Relaxed structures from a DFT study of Mg on Zr's site at the coherent twin boundary through the cations on (111) in ZrN (Fm-3m)

They can include metastable forms and reference structures, such as a clean host or a free molecule. Learned potentials proposed many of the starting structures, and made any amorphous part.

A guest at one site (MgN126Zr125), relaxed in r2SCAN:
252
Lattice="9.7285 0 0 -4.8643 8.4252 0 0 0 37.2119" pbc="T T T"
Mg 1.621 0.936 1.257
Zr 4.848 0.936 1.278
Zr 8.123 0.936 1.278
Zr 0.008 3.73 1.278
Zr 3.235 3.73 1.278
Zr 6.486 3.745 1.271
Zr -1.63 6.567 1.278
Zr 1.621 6.553 1.26
Zr 4.873 6.567 1.278
N 0.025 1.858 2.568
N 3.218 1.858 2.568
N 6.486 1.869 2.576
N -1.619 4.682 2.576
N 1.621 4.68 2.581
N 4.862 4.682 2.576
N -3.243 7.518 2.568
N 0 7.489 2.581
N 3.243 7.489 2.581
Zr 0.013 0.007 3.883
Zr 3.23 0.007 3.883
Zr 1.621 2.794 3.883
Zr 4.893 2.825 3.911
Zr 8.079 2.825 3.911
Zr 0.005 5.62 3.896
Zr 3.238 5.62 3.896
Zr 6.486 5.584 3.911
Zr 1.621 8.42 3.896
N 1.621 0.936 5.248
N 4.857 0.936 5.243
N 8.115 0.936 5.243
N 0.004 3.738 5.243
N 3.239 3.738 5.243
N -1.625 6.559 5.243
N 4.868 6.559 5.243
N 6.486 3.745 5.278
N 1.621 6.553 5.251
Zr 0.003 1.87 6.561
Zr 3.239 1.87 6.561
Zr 6.486 1.877 6.556
Zr -1.626 4.678 6.556
Zr 1.621 4.685 6.56
Zr 4.869 4.678 6.556
Zr -3.243 7.493 6.561
Zr 0.004 7.487 6.56
Zr 3.239 7.487 6.56
N 3.244 0 7.837
N 6.486 0.001 7.839
N 9.728 0 7.837
N -1.621 2.808 7.837
N 1.621 2.809 7.837
N 4.863 2.808 7.837
N -3.243 5.618 7.837
N -0.001 5.616 7.839
N 3.244 5.616 7.839
Zr 1.621 0.936 9.24
Zr 4.864 0.936 9.239
Zr 8.107 0.936 9.239
Zr 0 3.745 9.239
Zr 3.243 3.745 9.239
Zr 6.486 3.745 9.245
Zr -1.621 6.553 9.239
Zr 1.621 6.553 9.241
Zr 4.864 6.553 9.239
N 3.244 0 10.643
N 6.486 0 10.643
N 9.728 0 10.643
N -1.62 2.808 10.643
N 1.621 2.809 10.643
N 4.863 2.808 10.643
N -3.243 5.618 10.643
N 0 5.617 10.643
N 3.243 5.617 10.643
Zr 0 1.872 11.924
Zr 3.243 1.872 11.924
Zr 6.486 1.872 11.924
Zr -1.621 4.681 11.924
Zr 1.621 4.681 11.926
Zr 4.864 4.681 11.924
Zr -3.243 7.489 11.924
Zr 0 7.489 11.926
Zr 3.242 7.489 11.926
N 1.621 0.936 13.232
N 4.864 0.937 13.233
N 8.107 0.937 13.233
N -0.001 3.744 13.233
N 3.243 3.744 13.233
N 6.486 3.745 13.231
N -1.622 6.553 13.233
N 1.621 6.553 13.233
N 4.865 6.553 13.233
Zr 0 0 14.584
Zr 3.242 0 14.584
Zr 6.486 -0.001 14.584
Zr -1.622 2.809 14.585
Zr 1.621 2.808 14.584
Zr 4.865 2.809 14.585
Zr -3.243 5.616 14.585
Zr 0 5.617 14.584
Zr 3.242 5.617 14.584
N 0 1.872 15.907
N 3.243 1.872 15.907
N 6.486 1.872 15.907
N -1.621 4.681 15.907
N 1.621 4.681 15.908
N 4.864 4.681 15.907
N -3.243 7.489 15.907
N 0 7.489 15.908
N 3.242 7.489 15.908
Zr 1.621 0.936 17.22
Zr 4.864 0.936 17.22
Zr 8.107 0.936 17.22
Zr 0 3.744 17.22
Zr 3.243 3.744 17.22
Zr 6.486 3.745 17.22
Zr -1.622 6.553 17.22
Zr 1.621 6.553 17.221
Zr 4.865 6.553 17.22
N 0 0 18.549
N 3.243 0 18.549
N 6.486 0 18.549
N -1.622 2.809 18.549
N 1.621 2.808 18.549
N 4.865 2.809 18.549
N -3.243 5.616 18.549
N 0 5.617 18.549
N 3.243 5.617 18.549
Zr 0 1.872 19.879
Zr 3.243 1.872 19.879
Zr 6.486 1.872 19.879
Zr -1.622 4.681 19.879
Zr 1.621 4.68 19.879
Zr 4.864 4.681 19.879
Zr -3.243 7.489 19.879
Zr 0 7.489 19.879
Zr 3.243 7.489 19.879
N 1.621 0.936 21.192
N 4.864 0.936 21.192
N 8.107 0.936 21.192
N 0 3.745 21.192
N 3.243 3.745 21.192
N 6.486 3.745 21.192
N -1.621 6.553 21.192
N 1.621 6.553 21.193
N 4.864 6.553 21.192
Zr 0 0 22.514
Zr 3.243 0 22.514
Zr 6.486 0.001 22.514
Zr -1.621 2.808 22.513
Zr 1.621 2.808 22.514
Zr 4.864 2.808 22.513
Zr -3.243 5.617 22.513
Zr -0.001 5.616 22.514
Zr 3.244 5.616 22.514
N 0 1.873 23.866
N 3.243 1.873 23.866
N 6.486 1.872 23.866
N -1.621 4.681 23.866
N 1.621 4.681 23.865
N 4.864 4.681 23.866
N -3.243 7.488 23.866
N 0 7.489 23.865
N 3.242 7.489 23.865
Zr 1.621 0.936 25.174
Zr 4.864 0.936 25.175
Zr 8.107 0.936 25.175
Zr 0 3.744 25.175
Zr 3.243 3.744 25.175
Zr 6.486 3.745 25.174
Zr -1.622 6.553 25.175
Zr 1.621 6.553 25.173
Zr 4.865 6.553 25.175
N 0 0 26.457
N 3.243 0 26.457
N 6.486 -0.001 26.456
N -1.621 2.808 26.456
N 1.621 2.808 26.457
N 4.864 2.808 26.456
N -3.243 5.617 26.456
N 0.001 5.617 26.456
N 3.242 5.617 26.456
Zr 0 1.872 27.859
Zr 3.243 1.872 27.859
Zr 6.486 1.872 27.859
Zr -1.622 4.681 27.859
Zr 1.621 4.681 27.858
Zr 4.864 4.681 27.859
Zr -3.243 7.489 27.859
Zr 0 7.489 27.858
Zr 3.243 7.489 27.858
N 0 0 29.262
N 3.243 0 29.262
N 6.486 0.001 29.262
N -1.622 2.809 29.261
N 1.621 2.808 29.262
N 4.865 2.809 29.261
N -3.243 5.616 29.261
N -0.001 5.616 29.262
N 3.244 5.616 29.262
Zr 1.621 0.936 30.545
Zr 4.864 0.938 30.538
Zr 8.108 0.938 30.538
Zr -0.001 3.743 30.538
Zr 3.244 3.743 30.538
Zr 6.486 3.745 30.546
Zr -1.623 6.552 30.538
Zr 1.621 6.553 30.532
Zr 4.866 6.552 30.538
N 6.486 1.87 31.847
N -1.619 4.682 31.847
N 1.621 4.682 31.849
N 4.862 4.682 31.847
N 0.001 7.488 31.849
N 3.242 7.488 31.849
N -0.001 1.873 31.851
N 3.244 1.873 31.851
N -3.243 7.488 31.851
Zr 0.001 0.001 33.206
Zr 3.242 0.001 33.206
Zr 6.486 0.005 33.206
Zr -1.62 2.807 33.203
Zr 1.621 2.807 33.206
Zr 4.862 2.807 33.203
Zr -3.243 5.619 33.203
Zr -0.004 5.614 33.206
Zr 3.247 5.614 33.206
N 1.621 0.936 34.525
N 4.859 0.936 34.528
N 8.113 0.936 34.528
N 0.003 3.74 34.528
N 3.24 3.74 34.528
N 6.486 3.745 34.524
N -1.624 6.558 34.528
N 1.621 6.553 34.499
N 4.867 6.558 34.528
Zr 0.007 1.868 35.845
Zr 3.236 1.868 35.845
Zr 6.486 1.868 35.834
Zr -1.618 4.683 35.834
Zr 1.621 4.699 35.816
Zr 4.861 4.683 35.834
Zr -3.243 7.497 35.845
Zr 0.016 7.48 35.816
Zr 3.227 7.48 35.816
N 0.018 0.01 37.172
N 3.225 0.01 37.172
N 6.486 0.002 37.16
N -1.621 2.808 37.159
N 1.621 2.788 37.172
N 4.864 2.808 37.159
N -3.243 5.617 37.159
N -0.002 5.616 37.16
N 3.244 5.616 37.16
